Relaxed point defects in ZnBeS2 (Pna21)

Each is one defect in a periodic cell, named by the atoms that it adds and removes. Nearby atoms may have rearranged, and its site needn't be the most stable one. Unless it was free, the lattice is the bulk crystal's, which may come from another functional.

P in place of one S atom (Be16PS31Zn16, atomic moments summing to 0.6 μB), relaxed in r2SCAN:
64
Lattice="-6.2384 -7.2512 5.9498 6.2384 -7.2512 5.9498 -6.2384 7.2512 5.9498" pbc="T T T"
S 0.609 -2.606 2.33
Be -0.494 -0.891 2.982
S -3.525 -2.839 5.071
S -0.417 -0.793 5.095
S -3.74 -6.233 5.318
S 2.493 -6.239 5.303
S -0.613 -4.648 5.302
S -3.739 1.005 5.317
Be -5.765 -6.328 5.949
Be -2.637 -4.53 5.946
Be 3.595 -4.539 5.934
Be -5.761 0.877 5.946
Be -2.647 2.714 5.948
Be 0.48 -6.339 5.962
Zn -5.687 -2.741 5.977
Zn 0.541 -2.728 5.96
Zn -2.575 -0.919 5.96
Zn -5.699 4.519 5.954
S 0.416 -6.461 8.078
S -5.829 -6.417 8.076
S -2.686 -4.414 8.071
S 3.489 -4.423 8.056
S -5.824 0.717 8.079
S -2.718 2.836 8.066
P -5.56 -2.576 8.249
S 0.62 -9.862 8.27
S -2.515 -8.266 8.291
S 3.738 -8.265 8.282
S 0.603 -2.609 8.285
S -2.463 -0.993 8.282
Be -3.61 -9.964 8.926
Be 2.644 -9.97 8.921
Be -0.487 -8.168 8.916
Zn 2.564 -6.363 8.946
Zn -3.666 -6.332 8.936
Zn -6.857 -4.469 8.924
Zn -0.543 -4.531 8.946
Be -3.554 -2.679 8.937
Be -0.465 -0.894 8.926
Zn -3.66 0.894 8.931
Zn -6.778 2.709 8.934
Be -6.826 -0.919 9.01
S -3.547 -10.083 11.044
S -0.426 -8.057 11.028
S -9.784 -2.835 11.045
S -3.51 -2.831 11.062
S -6.674 -0.794 11.089
S -0.41 -0.792 11.052
S -0.63 -11.901 11.232
S -3.736 -6.23 11.257
S -0.609 -4.659 11.269
S -6.866 -4.641 11.254
Zn -2.573 -8.149 11.904
Be -5.755 -6.338 11.892
Be -2.629 -4.539 11.904
Zn -5.675 -2.738 11.895
Zn -8.828 -0.905 11.925
Zn -2.567 -0.893 11.913
S -5.819 -6.441 14.013
S -2.688 -4.428 14.021
S -2.546 -8.264 14.236
Be -3.629 -9.969 14.875
Zn -3.683 -6.333 14.899
Zn -6.797 -4.514 14.871
